Relaxed structures from a DFT study of Hf(NEt2)4 adsorbed on hydroxylated monoclinic ZrO2(-111), with 4.5 bridging OH per nm²

They can include metastable forms and reference structures, such as a clean host or a free molecule. Learned potentials proposed many of the starting structures, and made any amorphous part.

A slab (C16H56HfN4O104Zr48), relaxed in r2SCAN+rVV10 with the first 60 atoms held:
229
Lattice="14.6517 0 0 -6.0015 12.1076 0 0 0 34" pbc="T T F"
H 1.131 1.659 5
H 8.457 1.659 5
H -1.87 7.713 5
H 5.456 7.713 5
H 4.787 4.628 5.131
H 12.113 4.628 5.131
H 1.786 10.682 5.131
H 9.112 10.682 5.131
O 1.123 2.537 5.399
O 8.449 2.537 5.399
O -1.877 8.591 5.399
O 5.449 8.591 5.399
O -1.787 4.908 5.664
O 5.539 4.908 5.664
O -4.788 10.962 5.664
O 2.538 10.962 5.664
O 6.414 1.026 6.315
O 13.74 1.026 6.315
O 3.413 7.08 6.315
O 10.739 7.08 6.315
O 4.381 2.537 6.561
O 11.707 2.537 6.561
Zr -0.782 3.188 6.647
Zr 6.544 3.188 6.647
O 0.921 4.54 6.63
O 8.247 4.54 6.63
O 1.38 8.591 6.561
O 8.706 8.591 6.561
Zr -3.783 9.241 6.647
Zr 3.543 9.241 6.647
O -2.079 10.593 6.63
O 5.247 10.593 6.63
Zr 4.558 0.379 7.045
Zr 11.884 0.379 7.045
Zr 1.557 6.433 7.045
Zr 8.883 6.433 7.045
Zr 2.424 2.998 7.1
Zr 9.75 2.998 7.1
Zr -0.577 9.052 7.1
Zr 6.749 9.052 7.1
O 2.529 0.853 7.176
O 9.855 0.853 7.176
O -0.472 6.906 7.176
O 6.854 6.906 7.176
Zr 0.635 0.092 7.404
Zr 7.96 0.092 7.404
Zr -2.366 6.146 7.404
Zr 4.96 6.146 7.404
O 3.163 4.921 7.742
O 10.489 4.921 7.742
O 0.162 10.975 7.742
O 7.488 10.975 7.742
O 0.56 2.258 8.026
O 7.886 2.258 8.026
O -2.441 8.312 8.026
O 4.885 8.312 8.026
O -1.381 4.368 8.24
O 5.945 4.368 8.24
O -4.381 10.422 8.24
O 2.944 10.422 8.24
O 4.805 0.685 8.99
O 12.138 0.681 8.982
O 1.799 6.737 8.986
O 9.122 6.731 8.987
O 2.865 2.84 9.315
O 10.189 2.847 9.316
O -0.137 8.898 9.319
O 7.192 8.887 9.319
O 0.374 0.15 9.546
O 7.69 0.151 9.548
O -2.632 6.206 9.543
O 4.694 6.201 9.548
Zr 2.822 4.998 9.847
Zr 10.15 4.995 9.843
Zr 7.151 11.041 9.841
Zr -0.177 11.057 9.855
O 0.897 4.309 10.005
O 8.22 4.307 10.034
O -2.103 10.366 10.005
O 5.224 10.357 9.997
Zr 0.943 2.163 10.164
Zr 8.27 2.165 10.185
Zr -2.06 8.22 10.163
Zr 5.262 8.212 10.165
Zr 3.234 10.813 10.249
Zr -1.09 4.766 10.256
Zr 6.231 4.75 10.278
Zr -4.09 10.82 10.259
O -1.044 2.618 10.417
O 6.277 2.615 10.435
O -4.049 8.675 10.414
O 3.276 8.668 10.414
Zr 4.35 1.927 10.585
Zr 11.682 1.931 10.57
Zr 1.347 7.984 10.586
Zr 8.679 7.983 10.585
O 9.823 0.713 10.844
O 2.491 0.724 10.886
O -0.523 6.776 10.882
O 6.807 6.755 10.889
O 4.298 4.08 11.109
O 11.637 4.083 11.101
O 1.307 10.134 11.108
O 8.634 10.135 11.108
O 12.708 0.182 11.434
O 2.366 6.25 11.445
O 9.719 6.258 11.431
O 5.376 0.198 11.463
O 8.568 2.54 12.211
O 1.244 2.559 12.186
O -1.754 8.628 12.188
O 5.57 8.623 12.185
O -0.722 4.659 12.386
O -3.718 10.721 12.389
O 3.611 10.712 12.38
O 6.57 4.635 12.467
O 4.042 2.012 12.704
O 11.346 1.988 12.668
O 0.999 8.064 12.696
O 8.329 8.056 12.688
Zr 9.562 0.737 12.976
Zr 2.215 0.769 13.017
Zr -0.797 6.826 13.018
Zr 6.531 6.809 13.006
O 7.633 0.024 13.211
O 0.331 0.016 13.263
Zr 4.734 3.925 13.33
Zr 12.088 3.91 13.308
O -2.681 6.068 13.262
O 4.627 6.087 13.258
Zr 1.739 9.993 13.317
Zr 9.084 9.974 13.32
Zr 5.634 0.528 13.417
Zr 12.953 0.477 13.372
Zr 9.944 6.546 13.373
Zr 2.599 6.556 13.393
O -1.069 2.378 13.787
Zr 0.623 3.745 13.772
O 2.755 4.396 13.822
O 10.13 4.367 13.823
O -4.067 8.445 13.764
O 3.249 8.462 13.783
Zr -2.368 9.805 13.775
Zr 4.948 9.788 13.774
Zr 8.039 3.724 13.886
O 7.133 10.429 13.876
O -0.208 10.463 13.885
O 6.246 2.464 13.97
O 8.074 5.871 14.029
O 0.726 5.899 14.104
O 5.099 11.93 14.098
O -2.243 11.954 14.087
O 9.018 1.894 14.678
O 1.645 2.038 14.753
O -1.37 8.081 14.762
O 5.955 8.055 14.768
O -1.291 4.376 15.027
O -4.265 10.423 15.03
O 3.034 10.47 15.019
H 2.409 2.357 15.248
H 9.726 2.076 15.302
O 5.623 4.532 15.267
H -0.608 8.372 15.274
H 6.719 8.383 15.256
H -1.307 5.261 15.411
H -4.28 11.291 15.449
H 3.038 11.358 15.396
H 5.349 5.441 15.452
H 10.148 5.78 15.794
H 3.817 6.737 15.827
H 5.373 0.253 15.905
H 2.062 6.326 15.974
H 6.857 1.211 16.054
H 7.424 6.043 16.149
H 10.223 3.456 16.233
H 9.35 7.343 16.173
H 3.383 4.283 16.338
H 2.889 0.752 16.406
N 8.203 4.109 16.414
C 9.524 6.319 16.515
C 3.02 6.39 16.5
C 6.03 0.774 16.631
C 8.201 5.567 16.744
H 8.826 1.397 16.977
C 9.427 3.497 16.996
H 1.095 11.034 16.966
C 3.35 5.036 17.131
H 2.911 7.178 17.247
H -2.287 11.54 17.222
N 5.284 1.853 17.264
Hf 6.138 3.72 17.308
C 3.224 0.396 17.379
H 10.125 6.393 17.423
C 0.592 11.805 17.557
C 9.253 2.134 17.655
H 9.853 4.164 17.749
H 2.507 4.748 17.779
H 7.929 5.718 17.801
N 4.601 4.999 17.877
H 2.346 0.22 18.004
H 10.226 1.761 17.987
C 4.138 1.409 18.058
H -0.195 11.322 18.139
H 7.316 0.12 18.255
H 3.552 2.297 18.31
H 8.597 2.209 18.523
H 4.68 7.005 18.565
H 4.469 0.979 19.016
C 4.628 5.977 18.96
H 8.876 4.478 19.22
N 6.899 3.804 19.255
H 5.551 5.818 19.51
H 2.508 6.198 19.482
H 4.984 3.124 19.764
C 8.065 4.351 19.933
C 3.454 5.893 19.934
H 7.628 6.487 19.928
H 6.51 1.16 20.013
C 5.965 3.239 20.233
H 3.334 4.874 20.311
C 7.857 5.693 20.642
H 8.445 3.63 20.671
C 6.396 1.895 20.811
H 3.634 6.552 20.786
H 5.798 3.949 21.057
H 8.766 5.975 21.179
H 7.344 1.962 21.346
H 7.045 5.654 21.369
H 5.647 1.524 21.516

A slab (C16H56HfN4O104Zr48), relaxed in r2SCAN+rVV10 with the first 60 atoms held:
229
Lattice="14.6517 0 0 -6.0015 12.1076 0 0 0 34" pbc="T T F"
H 1.131 1.659 5
H 8.457 1.659 5
H -1.87 7.713 5
H 5.456 7.713 5
H 4.787 4.628 5.131
H 12.113 4.628 5.131
H 1.786 10.682 5.131
H 9.112 10.682 5.131
O 1.123 2.537 5.399
O 8.449 2.537 5.399
O -1.877 8.591 5.399
O 5.449 8.591 5.399
O -1.787 4.908 5.664
O 5.539 4.908 5.664
O -4.788 10.962 5.664
O 2.538 10.962 5.664
O 6.414 1.026 6.315
O 13.74 1.026 6.315
O 3.413 7.08 6.315
O 10.739 7.08 6.315
O 4.381 2.537 6.561
O 11.707 2.537 6.561
Zr -0.782 3.188 6.647
Zr 6.544 3.188 6.647
O 0.921 4.54 6.63
O 8.247 4.54 6.63
O 1.38 8.591 6.561
O 8.706 8.591 6.561
Zr -3.783 9.241 6.647
Zr 3.543 9.241 6.647
O -2.079 10.593 6.63
O 5.247 10.593 6.63
Zr 4.558 0.379 7.045
Zr 11.884 0.379 7.045
Zr 1.557 6.433 7.045
Zr 8.883 6.433 7.045
Zr 2.424 2.998 7.1
Zr 9.75 2.998 7.1
Zr -0.577 9.052 7.1
Zr 6.749 9.052 7.1
O 2.529 0.853 7.176
O 9.855 0.853 7.176
O -0.472 6.906 7.176
O 6.854 6.906 7.176
Zr 0.635 0.092 7.404
Zr 7.96 0.092 7.404
Zr -2.366 6.146 7.404
Zr 4.96 6.146 7.404
O 3.163 4.921 7.742
O 10.489 4.921 7.742
O 0.162 10.975 7.742
O 7.488 10.975 7.742
O 0.56 2.258 8.026
O 7.886 2.258 8.026
O -2.441 8.312 8.026
O 4.885 8.312 8.026
O -1.381 4.368 8.24
O 5.945 4.368 8.24
O -4.381 10.422 8.24
O 2.944 10.422 8.24
O 4.805 0.685 8.99
O 12.138 0.681 8.982
O 1.799 6.737 8.986
O 9.122 6.731 8.987
O 2.866 2.841 9.315
O 10.189 2.847 9.316
O -0.136 8.898 9.319
O 7.192 8.887 9.319
O 0.374 0.15 9.546
O 7.69 0.151 9.548
O -2.632 6.206 9.543
O 4.694 6.201 9.548
Zr 2.822 4.998 9.847
Zr 10.15 4.996 9.842
Zr 7.151 11.041 9.841
Zr -0.176 11.057 9.855
O 0.897 4.309 10.005
O 8.221 4.307 10.034
O -2.103 10.367 10.005
O 5.224 10.358 9.997
Zr 0.943 2.164 10.164
Zr 8.27 2.165 10.185
Zr -2.06 8.22 10.163
Zr 5.262 8.212 10.165
Zr 3.234 10.813 10.249
Zr -1.09 4.767 10.256
Zr 6.231 4.751 10.278
Zr -4.09 10.82 10.259
O -1.044 2.618 10.418
O 6.277 2.615 10.435
O -4.049 8.676 10.414
O 3.276 8.668 10.414
Zr 4.35 1.927 10.585
Zr 11.682 1.932 10.57
Zr 1.347 7.984 10.586
Zr 8.679 7.984 10.585
O 9.823 0.714 10.844
O 2.491 0.725 10.886
O -0.523 6.776 10.882
O 6.807 6.755 10.888
O 4.298 4.08 11.109
O 11.637 4.083 11.101
O 1.307 10.134 11.109
O 8.635 10.136 11.109
O 12.708 0.182 11.434
O 2.365 6.25 11.445
O 9.719 6.258 11.431
O 5.375 0.198 11.463
O 8.567 2.54 12.21
O 1.245 2.56 12.186
O -1.754 8.629 12.188
O 5.572 8.624 12.184
O -0.722 4.659 12.386
O -3.718 10.722 12.389
O 3.611 10.713 12.38
O 6.571 4.636 12.466
O 4.042 2.013 12.704
O 11.346 1.989 12.668
O 0.999 8.065 12.696
O 8.33 8.057 12.688
Zr 9.562 0.738 12.976
Zr 2.216 0.77 13.017
Zr -0.797 6.826 13.018
Zr 6.531 6.809 13.006
O 7.633 0.025 13.211
O 0.332 0.017 13.264
Zr 4.734 3.926 13.329
Zr 12.088 3.911 13.307
O -2.681 6.068 13.262
O 4.628 6.089 13.255
Zr 1.739 9.994 13.317
Zr 9.085 9.975 13.319
Zr 5.633 0.528 13.417
Zr 12.953 0.478 13.372
Zr 9.944 6.547 13.373
Zr 2.6 6.556 13.393
O -1.069 2.379 13.787
Zr 0.623 3.746 13.772
O 2.757 4.398 13.825
O 10.13 4.367 13.822
O -4.066 8.446 13.763
O 3.249 8.464 13.781
Zr -2.368 9.806 13.775
Zr 4.949 9.789 13.774
Zr 8.039 3.725 13.886
O 7.133 10.43 13.876
O -0.208 10.464 13.886
O 6.246 2.465 13.969
O 8.074 5.872 14.03
O 0.726 5.899 14.104
O 5.099 11.93 14.098
O -2.243 11.956 14.088
O 9.016 1.895 14.678
O 1.647 2.041 14.753
O -1.37 8.082 14.762
O 5.955 8.055 14.767
O -1.292 4.377 15.027
O -4.264 10.423 15.031
O 3.034 10.47 15.02
H 2.413 2.364 15.241
H 9.723 2.077 15.303
O 5.63 4.536 15.262
H -0.607 8.373 15.273
H 6.719 8.383 15.255
H -1.308 5.262 15.411
H 5.359 5.446 15.447
H 3.037 11.358 15.396
H -4.278 11.292 15.45
H 10.157 5.774 15.788
H 3.827 6.751 15.803
H 5.371 0.27 15.913
H 2.071 6.349 15.968
H 6.851 1.23 16.069
H 10.225 3.452 16.235
H 7.434 6.048 16.155
H 9.367 7.341 16.17
H 2.871 0.769 16.413
N 8.208 4.111 16.417
H 3.384 4.306 16.353
C 9.538 6.316 16.512
C 3.034 6.418 16.486
C 6.022 0.795 16.643
C 8.213 5.57 16.747
H 8.826 1.395 16.978
C 9.429 3.495 16.999
H 1.093 11.062 16.996
C 3.363 5.072 17.135
H 2.934 7.218 17.221
H -2.297 11.563 17.23
N 5.271 1.876 17.266
Hf 6.141 3.734 17.309
C 3.211 0.417 17.386
H 10.143 6.388 17.417
C 0.578 11.831 17.578
C 9.252 2.133 17.657
H 9.858 4.16 17.751
H 2.526 4.799 17.796
H 7.947 5.721 17.805
N 4.623 5.04 17.866
H 2.336 0.239 18.014
H 10.223 1.758 17.993
C 4.123 1.435 18.06
H -0.213 11.344 18.151
H 7.291 0.153 18.284
H 3.536 2.325 18.306
H 8.593 2.208 18.523
H 4.733 7.059 18.509
C 4.674 6.04 18.927
H 4.452 1.012 19.022
H 8.883 4.46 19.222
N 6.897 3.815 19.257
H 5.603 5.882 19.47
H 2.564 6.297 19.468
H 4.97 3.163 19.751
C 8.073 4.34 19.938
C 3.511 5.991 19.917
H 7.672 6.484 19.948
H 6.478 1.189 20.054
C 5.946 3.276 20.232
H 3.384 4.982 20.316
H 8.444 3.609 20.669
C 7.887 5.68 20.655
C 6.353 1.936 20.838
H 3.708 6.665 20.753
H 5.774 4.001 21.042
H 8.801 5.943 21.195
H 7.29 2.003 21.393
H 7.074 5.65 21.383
H 5.586 1.582 21.532

A slab (C16H56HfN4O104Zr48), relaxed in r2SCAN+rVV10 with the first 60 atoms held:
229
Lattice="14.6517 0 0 -6.0015 12.1076 0 0 0 34" pbc="T T F"
H 1.131 1.659 5
H 8.457 1.659 5
H -1.87 7.713 5
H 5.456 7.713 5
H 4.787 4.628 5.131
H 12.113 4.628 5.131
H 1.786 10.682 5.131
H 9.112 10.682 5.131
O 1.123 2.537 5.399
O 8.449 2.537 5.399
O -1.877 8.591 5.399
O 5.449 8.591 5.399
O -1.787 4.908 5.664
O 5.539 4.908 5.664
O -4.788 10.962 5.664
O 2.538 10.962 5.664
O 6.414 1.026 6.315
O 13.74 1.026 6.315
O 3.413 7.08 6.315
O 10.739 7.08 6.315
O 4.381 2.537 6.561
O 11.707 2.537 6.561
Zr -0.782 3.188 6.647
Zr 6.544 3.188 6.647
O 0.921 4.54 6.63
O 8.247 4.54 6.63
O 1.38 8.591 6.561
O 8.706 8.591 6.561
Zr -3.783 9.241 6.647
Zr 3.543 9.241 6.647
O -2.079 10.593 6.63
O 5.247 10.593 6.63
Zr 4.558 0.379 7.045
Zr 11.884 0.379 7.045
Zr 1.557 6.433 7.045
Zr 8.883 6.433 7.045
Zr 2.424 2.998 7.1
Zr 9.75 2.998 7.1
Zr -0.577 9.052 7.1
Zr 6.749 9.052 7.1
O 2.529 0.853 7.176
O 9.855 0.853 7.176
O -0.472 6.906 7.176
O 6.854 6.906 7.176
Zr 0.635 0.092 7.404
Zr 7.96 0.092 7.404
Zr -2.366 6.146 7.404
Zr 4.96 6.146 7.404
O 3.163 4.921 7.742
O 10.489 4.921 7.742
O 0.162 10.975 7.742
O 7.488 10.975 7.742
O 0.56 2.258 8.026
O 7.886 2.258 8.026
O -2.441 8.312 8.026
O 4.885 8.312 8.026
O -1.381 4.368 8.24
O 5.945 4.368 8.24
O -4.381 10.422 8.24
O 2.944 10.422 8.24
O 4.805 0.681 8.986
O 12.128 0.682 8.986
O 1.803 6.741 8.984
O 9.128 6.735 8.988
O 2.862 2.838 9.313
O 10.192 2.842 9.316
O -0.135 8.897 9.319
O 7.191 8.894 9.319
O 0.368 0.149 9.546
O 7.695 0.151 9.545
O -2.633 6.205 9.545
O 4.693 6.206 9.546
Zr 2.821 4.996 9.842
Zr 10.15 4.995 9.844
Zr -0.175 11.048 9.845
Zr 7.15 11.046 9.843
O 0.895 4.306 10.002
O 8.222 4.307 10.004
O -2.103 10.362 10.007
O 5.223 10.361 10.006
Zr 0.939 2.162 10.168
Zr 8.264 2.163 10.165
Zr -2.063 8.217 10.17
Zr 5.266 8.214 10.175
Zr -1.091 4.766 10.26
Zr 6.235 4.77 10.263
Zr -4.091 10.817 10.261
Zr 3.238 10.819 10.262
O -1.048 2.619 10.423
O 6.281 2.616 10.429
O -4.049 8.67 10.425
O 3.279 8.672 10.432
Zr 4.349 1.931 10.577
Zr 11.675 1.934 10.581
Zr 1.347 7.986 10.583
Zr 8.671 7.981 10.588
O 2.484 0.721 10.882
O 9.807 0.724 10.884
O -0.522 6.777 10.883
O 6.808 6.774 10.886
O 4.306 4.079 11.092
O 11.634 4.084 11.11
O 1.312 10.141 11.111
O 8.635 10.136 11.113
O 5.377 0.19 11.442
O 12.698 0.194 11.434
O 2.347 6.241 11.433
O 9.7 6.239 11.445
O 1.245 2.565 12.194
O 8.579 2.575 12.195
O -1.755 8.624 12.196
O 5.587 8.63 12.198
O -0.713 4.665 12.394
O 6.614 4.656 12.395
O -3.712 10.718 12.396
O 3.62 10.728 12.401
O 4.019 2.005 12.684
O 11.337 2.006 12.689
O 8.343 8.049 12.691
O 1.002 8.062 12.691
Zr 2.222 0.77 13.022
Zr 9.555 0.766 13.026
Zr -0.781 6.822 13.023
Zr 6.543 6.819 13.043
O -2.678 6.077 13.25
O 4.627 6.074 13.161
O 0.331 0.024 13.253
O 7.654 0.03 13.253
Zr 4.734 3.935 13.306
Zr 12.081 3.93 13.326
Zr 1.758 9.987 13.321
Zr 9.081 9.979 13.322
Zr 5.626 0.499 13.38
Zr 12.95 0.493 13.371
Zr 9.945 6.545 13.384
Zr 2.616 6.555 13.372
O -1.069 2.393 13.8
O 6.258 2.402 13.831
Zr 0.628 3.744 13.781
Zr 7.952 3.734 13.769
O 2.785 4.392 13.847
O -4.069 8.446 13.801
O 3.248 8.459 13.773
Zr -2.366 9.8 13.783
Zr 4.974 9.793 13.785
O 7.124 10.464 13.829
O 10.129 4.387 13.88
O -0.201 10.452 13.873
O 0.757 5.898 14.116
O 8.087 5.877 14.118
O -2.234 11.958 14.114
O 5.092 11.958 14.126
O 5.952 8.05 14.711
O 1.643 2.018 14.765
O 8.97 2.017 14.771
O -1.366 8.072 14.769
O -1.276 4.398 15.033
O 5.934 4.448 15.021
O 3.035 10.441 15.044
O -4.261 10.457 15.03
H 9.744 2.334 15.25
H 2.396 2.305 15.293
H -0.606 8.356 15.288
H -1.287 5.281 15.42
H 5.81 5.31 15.439
H -4.265 11.343 15.411
H 3.02 11.324 15.433
H 6.316 8.086 15.627
H 3.288 6.11 15.792
H 3.943 7.701 16.133
H 8.022 9.684 16.131
H 8.645 7.234 16.208
H 1.547 7.884 16.214
H 5.764 10.177 16.208
H 2.541 4.241 16.632
C 3.408 6.869 16.594
H 4.226 3.713 16.713
H 9.981 8.312 16.655
H 7.652 2.904 16.986
H 7.36 5.351 16.973
C 2.026 7.342 17.034
C 8.998 7.95 16.958
C 8.033 9.115 17.072
C 5.694 9.761 17.232
C 3.349 3.966 17.315
H 1.371 6.514 17.314
H 4.679 9.348 17.316
N 6.672 8.68 17.372
N 4.229 6.305 17.65
H 8.407 9.814 17.835
H 3.03 3.084 17.875
H 6.179 3.324 17.862
C 7.267 3.408 17.877
C 7.696 4.87 17.906
H 8.797 4.929 17.871
H 9.089 7.418 17.908
H 2.11 8.025 17.883
H 5.073 11.697 17.933
H 6.801 11.407 18.135
C 5.817 10.94 18.192
C 3.666 5.108 18.278
Hf 5.894 7.122 18.517
H 7.646 2.872 18.75
H 2.75 5.359 18.834
H 4.384 4.754 19.027
N 7.19 5.643 19.036
H 5.635 10.622 19.22
H 3.062 9.399 19.635
H 7.507 9.597 19.91
H 8.504 4.526 20.225
H 3.382 6.999 20.23
C 7.618 5.163 20.344
N 5.272 7.883 20.297
H 8 7.94 20.262
H 6.196 3.531 20.553
C 7.539 8.836 20.689
C 3.11 9.077 20.678
C 3.905 7.778 20.793
H 7.938 6.01 20.963
H 2.089 8.94 21.041
C 6.536 4.407 21.108
C 6.152 8.551 21.247
H 5.675 5.059 21.275
H 3.563 9.883 21.256
H 8.198 9.192 21.482
H 5.713 9.502 21.581
H 3.918 7.447 21.843
H 6.905 4.077 22.083
H 6.243 7.928 22.152

A slab (C16H56HfN4O104Zr48), relaxed in r2SCAN+rVV10 with the first 60 atoms held:
229
Lattice="14.6517 0 0 -6.0015 12.1076 0 0 0 34" pbc="T T F"
H 1.131 1.659 5
H 8.457 1.659 5
H -1.87 7.713 5
H 5.456 7.713 5
H 4.787 4.628 5.131
H 12.113 4.628 5.131
H 1.786 10.682 5.131
H 9.112 10.682 5.131
O 1.123 2.537 5.399
O 8.449 2.537 5.399
O -1.877 8.591 5.399
O 5.449 8.591 5.399
O -1.787 4.908 5.664
O 5.539 4.908 5.664
O -4.788 10.962 5.664
O 2.538 10.962 5.664
O 6.414 1.026 6.315
O 13.74 1.026 6.315
O 3.413 7.08 6.315
O 10.739 7.08 6.315
O 4.381 2.537 6.561
O 11.707 2.537 6.561
Zr -0.782 3.188 6.647
Zr 6.544 3.188 6.647
O 0.921 4.54 6.63
O 8.247 4.54 6.63
O 1.38 8.591 6.561
O 8.706 8.591 6.561
Zr -3.783 9.241 6.647
Zr 3.543 9.241 6.647
O -2.079 10.593 6.63
O 5.247 10.593 6.63
Zr 4.558 0.379 7.045
Zr 11.884 0.379 7.045
Zr 1.557 6.433 7.045
Zr 8.883 6.433 7.045
Zr 2.424 2.998 7.1
Zr 9.75 2.998 7.1
Zr -0.577 9.052 7.1
Zr 6.749 9.052 7.1
O 2.529 0.853 7.176
O 9.855 0.853 7.176
O -0.472 6.906 7.176
O 6.854 6.906 7.176
Zr 0.635 0.092 7.404
Zr 7.96 0.092 7.404
Zr -2.366 6.146 7.404
Zr 4.96 6.146 7.404
O 3.163 4.921 7.742
O 10.489 4.921 7.742
O 0.162 10.975 7.742
O 7.488 10.975 7.742
O 0.56 2.258 8.026
O 7.886 2.258 8.026
O -2.441 8.312 8.026
O 4.885 8.312 8.026
O -1.381 4.368 8.24
O 5.945 4.368 8.24
O -4.381 10.422 8.24
O 2.944 10.422 8.24
O 4.793 0.676 8.993
O 12.123 0.68 8.989
O 1.806 6.724 8.983
O 9.126 6.729 8.983
O 2.867 2.84 9.32
O 10.191 2.835 9.323
O -0.139 8.9 9.312
O 7.186 8.903 9.313
O 7.701 0.145 9.546
O 0.369 0.152 9.546
O -2.637 6.201 9.54
O 4.68 6.201 9.546
Zr 10.15 4.991 9.843
Zr -0.192 11.063 9.835
Zr 7.15 11.051 9.846
Zr 2.828 4.985 9.853
O 0.895 4.306 10.01
O 8.229 4.303 10.031
O -2.101 10.368 10.026
O 5.22 10.362 10.013
Zr 0.939 2.163 10.171
Zr 8.263 2.158 10.172
Zr -2.072 8.213 10.164
Zr 5.272 8.193 10.159
Zr -1.097 4.758 10.26
Zr 6.24 4.779 10.28
Zr -4.099 10.819 10.262
Zr 3.258 10.819 10.27
O -1.05 2.615 10.425
O 6.275 2.624 10.409
O -4.054 8.679 10.411
O 3.267 8.674 10.45
Zr 1.34 7.958 10.547
Zr 4.358 1.943 10.595
Zr 11.67 1.927 10.596
Zr 8.66 7.979 10.582
O 2.485 0.721 10.891
O 9.805 0.709 10.907
O -0.533 6.766 10.868
O 6.818 6.771 10.858
O 4.302 4.085 11.112
O 11.636 4.084 11.12
O 1.294 10.141 11.102
O 8.635 10.142 11.11
O 12.701 0.195 11.442
O 9.73 6.258 11.427
O 5.444 0.221 11.457
O 2.356 6.24 11.452
O 5.559 8.604 12.147
O 8.52 2.511 12.205
O 1.246 2.575 12.195
O -1.785 8.584 12.187
O -0.737 4.686 12.406
O 6.584 4.65 12.41
O -3.712 10.717 12.4
O 3.543 10.744 12.473
O 0.979 8.036 12.635
O 4.011 2.019 12.688
O 11.321 2.001 12.694
O 8.346 8.059 12.672
Zr 2.211 0.784 13.027
Zr -0.802 6.824 13.02
Zr 9.537 0.766 13.07
Zr 6.521 6.882 13.106
O 4.587 6.09 13.214
Zr 1.673 9.958 13.175
O 0.332 0.028 13.27
Zr 12.073 3.917 13.345
Zr 4.736 3.954 13.335
Zr 9.096 9.973 13.327
Zr 5.608 0.5 13.412
Zr 12.938 0.501 13.385
O -2.679 6.06 13.386
Zr 9.923 6.533 13.37
Zr 2.598 6.597 13.395
O 1.663 12.059 13.596
O -0.282 10.414 13.74
O -1.067 2.395 13.765
Zr 0.632 3.759 13.788
Zr 7.951 3.756 13.779
O 10.089 4.365 13.77
O -4.084 8.432 13.83
Zr 5.12 9.706 13.832
Zr -2.367 9.809 13.776
O 7.138 10.467 13.806
O 6.227 2.391 13.867
O 2.775 4.425 13.89
O 3.071 8.608 13.965
O 0.753 5.919 14.113
O 8.105 5.892 14.126
O -2.239 11.989 14.138
O 5.076 11.973 14.13
O 5.972 8.039 14.638
O 1.637 2.037 14.768
O 8.929 2.072 14.791
O -1.403 8.102 14.777
O 6.032 4.45 15.035
O -4.242 10.457 15.035
O -1.215 4.347 15.056
H -2.092 7.6 15.228
H 8.281 1.532 15.258
H 2.398 2.325 15.285
H 6.069 5.345 15.393
H -4.229 11.35 15.4
H -1.18 5.22 15.462
H 4.627 11.1 15.768
O 4.521 10.138 15.879
H 3.658 6.414 16.169
H 12.984 0.221 16.266
H 5.334 7.944 16.305
H 3.048 8.07 16.253
H 0.281 11.628 16.323
H 2.225 10.159 16.371
H 7.036 9.824 16.584
H 7.47 7.114 16.737
H 11.092 1.52 16.824
C 3.52 7.281 16.839
H 8.612 10.522 16.826
H 7.662 0.424 17.002
N 4.873 7.771 17.223
C 7.602 10.5 17.239
C 0.969 11.702 17.171
H 5.436 5.743 17.335
C 1.73 10.386 17.32
C 6.983 11.888 17.288
H 0.998 9.58 17.493
H 1.675 6.531 17.612
C 10.995 1.052 17.819
C 5.666 6.687 17.85
C 7.153 6.967 17.773
N 5.634 11.851 17.812
H 13.634 0.441 17.882
H 9.924 0.908 17.988
C 2.636 6.874 18.001
Hf 4.717 10.021 18.03
H 0.375 11.934 18.056
H 7.712 6.124 18.185
H 7.667 10.071 18.242
H 7.414 7.857 18.347
N 2.742 10.362 18.376
H 3.067 6.059 18.585
H 12.587 2.249 18.708
H 2.446 7.723 18.662
C 11.536 2.009 18.878
H 10.978 2.948 18.861
H 5.351 6.56 18.885
H 7.818 0.577 19.647
H 1.112 10.248 19.695
C 2.173 10.534 19.717
H 11.442 1.57 19.874
N 5.412 9.595 19.943
H 6.698 11.215 20.034
H 4.224 7.893 20.087
H 9.376 0.109 20.325
C 2.318 11.947 20.274
H 2.663 9.844 20.41
H 6.679 7.214 20.526
C 4.908 8.469 20.721
C 6.395 10.388 20.679
H 7.303 9.798 20.881
C 5.971 7.53 21.293
H 1.901 12.01 21.282
H 4.288 8.824 21.56
H 5.5 6.64 21.716
H 4.977 11.552 21.833
C 5.884 10.966 21.997
H 6.54 8.009 22.09
H 6.64 11.621 22.436
H 5.655 10.191 22.73

The free adsorbate (C16H40HfN4), relaxed in r2SCAN+rVV10:
61
C16H40HfN4
Hf 0.092 0.087 -0.06
C -2.973 -2.409 -1.307
C -1.898 -2.083 -0.274
N -0.619 -1.658 -0.834
C -0.02 -2.575 -1.789
C 0.29 -3.956 -1.218
H -3.106 -1.584 -2.008
H -2.718 -3.302 -1.88
H -3.927 -2.597 -0.811
H -2.271 -1.268 0.367
H -1.776 -2.95 0.395
H -0.66 -2.689 -2.675
H 0.906 -2.117 -2.152
H 0.923 -3.876 -0.331
H -0.62 -4.485 -0.93
H 0.808 -4.569 -1.957
C -2.17 2.56 -2.43
C -2.372 1.548 -1.305
N -1.305 1.546 -0.315
C -1.332 2.675 0.606
C -2.398 2.557 1.692
H -2.999 2.519 -3.14
H -1.244 2.35 -2.969
H -2.113 3.581 -2.049
H -3.349 1.725 -0.829
H -2.428 0.547 -1.744
H -1.465 3.619 0.058
H -0.349 2.756 1.088
H -2.228 1.653 2.28
H -3.4 2.503 1.263
H -2.371 3.419 2.364
C 0.995 -2.129 3.261
C -0.051 -1.117 2.796
N 0.472 -0.057 1.948
C 1.421 0.837 2.597
C 0.85 1.624 3.774
H 1.5 -2.575 2.402
H 1.753 -1.665 3.895
H 0.526 -2.928 3.839
H -0.566 -0.701 3.674
H -0.822 -1.654 2.232
H 1.786 1.543 1.841
H 2.315 0.291 2.939
H 0.576 0.968 4.602
H 1.589 2.334 4.15
H -0.042 2.177 3.475
C 3.057 -1.153 -0.133
C 2.999 -0.012 -1.138
N 1.756 0.738 -1.063
C 1.808 1.977 -1.83
C 1.827 1.776 -3.344
H 3.022 -0.78 0.892
H 3.975 -1.729 -0.259
H 2.222 -1.85 -0.263
H 3.849 0.665 -0.955
H 3.154 -0.423 -2.147
H 2.699 2.556 -1.534
H 0.937 2.582 -1.565
H 1.807 2.738 -3.86
H 0.956 1.197 -3.659
H 2.722 1.244 -3.671
